Relaxed surfaces of Fe2Pd7 (Fmmm)

Miller indices refer to the conventional cell with roughly a = 4.0 Å, b = 11.1 Å, c = 11.9 Å. A slab's termination, or an adsorbate's site, needn't be the most stable one. Unless it was free, the lattice is the bulk crystal's, which may come from another functional.

A (010) slab (4 Fe and 14 Pd atoms, net moment 18.4 μB), relaxed in r2SCAN:
18
Lattice="3.9567 0 0 1.9783 5.9448 0 0 0 23.4988" pbc="T T F"
Pd 0 0 7.146
Pd 1.978 2.049 7.294
Pd 3.957 3.896 7.294
Pd 1.978 0 8.975
Fe 3.957 1.859 8.962
Fe 1.978 4.085 8.962
Pd 1.978 2.041 10.715
Pd 3.957 3.903 10.715
Pd 0 0 10.819
Pd 1.978 0 12.679
Pd 3.957 2.041 12.784
Pd 1.978 3.903 12.784
Pd 0 0 14.524
Fe 1.978 1.859 14.537
Fe 3.957 4.085 14.537
Pd 3.957 2.049 16.205
Pd 1.978 3.896 16.205
Pd 1.978 0 16.353

A (133) slab (10 Fe and 35 Pd atoms, net moment 46 μB), relaxed in r2SCAN:
45
Lattice="8.1303 0 0 3.7835 7.1882 0 0 0 23.4138" pbc="T T F"
Pd 3.518 2.146 7.215
Pd 4.911 4.641 7.246
Pd 7.622 4.633 7.214
Pd 8.898 6.998 7.229
Pd 11.725 7.078 7.247
Pd 6.413 2.206 7.285
Pd 10.302 4.57 7.276
Fe 9.078 2.293 7.432
Fe 6.207 6.913 7.426
Fe 8.952 5.489 9.339
Pd 3.789 0.665 9.434
Fe 2.383 3.008 9.418
Pd 1.094 0.702 9.454
Pd 5.036 3.041 9.506
Pd 7.832 3.098 9.477
Pd 3.474 5.415 9.514
Pd 6.328 5.443 9.501
Pd 6.459 0.593 9.598
Pd 9.249 3.985 11.57
Pd 7.888 6.344 11.63
Pd 2.532 1.541 11.659
Fe 5.159 1.574 11.67
Pd 3.783 3.921 11.707
Fe 10.539 6.269 11.744
Pd 7.809 1.499 11.784
Pd 6.449 3.857 11.844
Pd 5.035 6.302 11.755
Pd 5.455 0.061 13.816
Pd 4.093 2.428 13.899
Pd 9.369 2.399 13.913
Pd 7.865 4.744 13.936
Pd 2.531 4.801 13.908
Fe 5.184 4.835 13.996
Pd 6.473 7.141 13.96
Pd 3.778 7.177 13.979
Fe 6.745 2.354 14.075
Fe 1.36 0.93 15.988
Fe 6.619 5.55 15.982
Pd 5.395 3.272 16.138
Pd 9.285 5.636 16.129
Pd 3.972 0.765 16.166
Pd 6.799 0.845 16.184
Pd 2.656 3.202 16.168
Pd 8.075 3.21 16.2
Pd 4.049 5.697 16.199

A (001) slab (4 Fe and 14 Pd atoms, net moment 18.3 μB), relaxed in r2SCAN with the first 6 atoms held:
18
Lattice="3.9567 0 0 1.9783 5.5462 0 0 0 24.295" pbc="T T F"
Pd 0 0 11.21
Pd 1.978 1.836 11.21
Pd 3.957 3.71 11.21
Fe 1.978 0 13.085
Pd 3.957 1.733 13.249
Pd 1.978 3.814 13.249
Fe 0 0 7.33
Pd 1.978 1.599 7.284
Pd 3.957 3.947 7.284
Pd 3.957 1.771 9.157
Pd 1.978 3.775 9.157
Fe 1.978 0 9.378
Pd 1.978 1.722 15.102
Pd 3.957 3.824 15.102
Fe 0 0 15.335
Pd 3.957 1.854 17.058
Pd 1.978 3.692 17.058
Pd 1.978 0 17.173

A (011) slab (6 Fe and 21 Pd atoms, net moment 27.9 μB), relaxed in r2SCAN:
27
Lattice="3.9567 0 0 0 8.1303 0 0 0 25.1856" pbc="T T F"
Pd 0 0.842 7.236
Pd 0 3.632 7.248
Fe 0 6.36 7.483
Pd 1.978 4.97 8.392
Pd 1.978 7.634 8.452
Pd 1.978 2.259 8.65
Fe 0 3.537 9.772
Pd 0 6.134 9.929
Pd 0 0.889 9.954
Pd 1.978 4.587 11.164
Fe 1.978 1.939 11.31
Pd 1.978 7.427 11.284
Pd 0 3.246 12.446
Pd 0 0.563 12.593
Pd 0 6.011 12.739
Pd 1.978 1.83 13.902
Fe 1.978 7.318 13.875
Pd 1.978 4.67 14.022
Pd 0 0.238 15.232
Pd 0 3.123 15.256
Fe 0 5.72 15.413
Pd 1.978 6.998 16.535
Pd 1.978 1.622 16.734
Pd 1.978 4.286 16.794
Fe 0 2.897 17.703
Pd 0 0.284 17.95
Pd 0 5.625 17.938

A (133) slab with O added as an adsorbate (8 Fe, 1 O and 28 Pd atoms, net moment 35.1 μB), relaxed in RPBE with the first 18 atoms held:
37
Lattice="8.2761 0 0 -3.9245 7.2964 0 0 0 21.2871" pbc="T T F"
Pd 4.577 2.183 5.97
Pd 1.666 2.255 5.983
Pd -2.373 4.724 5.982
Pd 0.358 4.698 5.954
Pd 3.123 4.748 6.02
Pd -0.864 7.13 6.041
Pd -3.806 7.219 5.974
Fe -1.015 2.353 6.16
Fe 1.774 7.105 6.162
Fe 4.37 0.743 8.217
Pd 7.053 0.697 8.202
Pd 5.793 3.127 8.233
Fe -1.035 5.479 8.154
Pd 1.656 5.611 8.235
Pd 1.682 0.592 8.313
Pd 0.274 3.138 8.252
Pd 3.065 3.106 8.297
Pd 4.565 5.55 8.379
Pd 0.208 6.434 10.406
Pd 2.899 1.566 10.546
Pd 5.642 1.564 10.469
Fe 4.344 3.908 10.506
Pd -1.259 4.107 10.466
Pd 0.156 1.559 10.557
Pd 1.652 3.998 10.625
Pd 3.134 6.336 10.597
Fe -2.48 6.524 10.619
Fe 1.435 2.347 12.746
Pd 5.563 4.893 12.686
Pd -1.301 2.443 12.779
Pd 4.175 2.505 12.76
Fe 2.905 4.938 12.816
Pd -1.182 7.284 12.777
Pd 1.611 7.285 12.755
Pd 0.022 0.023 12.857
Pd 0.135 4.847 12.86
O 1.849 3.803 13.869

A (133) slab (8 Fe and 28 Pd atoms, net moment 34.5 μB), relaxed in RPBE with the first 18 atoms held:
36
Lattice="8.2761 0 0 -3.9245 7.2964 0 0 0 21.2871" pbc="T T F"
Pd 4.577 2.183 5.97
Pd 1.666 2.255 5.983
Pd -2.373 4.724 5.982
Pd 0.358 4.698 5.954
Pd 3.123 4.748 6.02
Pd -0.864 7.13 6.041
Pd -3.806 7.219 5.974
Fe -1.015 2.353 6.16
Fe 1.774 7.105 6.162
Fe 4.37 0.743 8.217
Pd 7.053 0.697 8.202
Pd 5.793 3.127 8.233
Fe -1.035 5.479 8.154
Pd 1.656 5.611 8.235
Pd 1.682 0.592 8.313
Pd 0.274 3.138 8.252
Pd 3.065 3.106 8.297
Pd 4.565 5.55 8.379
Pd 0.219 6.427 10.415
Pd 0.158 1.543 10.539
Pd 5.642 1.575 10.498
Pd -1.25 4.088 10.477
Pd 2.913 1.552 10.557
Fe 4.337 3.938 10.576
Pd 1.655 3.983 10.588
Pd 3.126 6.366 10.556
Fe -2.459 6.496 10.637
Fe 1.45 2.326 12.636
Fe 3.016 4.87 12.634
Pd -1.23 2.423 12.809
Pd 4.132 2.495 12.825
Pd 0.314 4.756 12.818
Pd 5.651 4.844 12.754
Pd 1.66 7.225 12.774
Pd -3.85 7.273 12.837
Pd -1.119 7.252 12.81
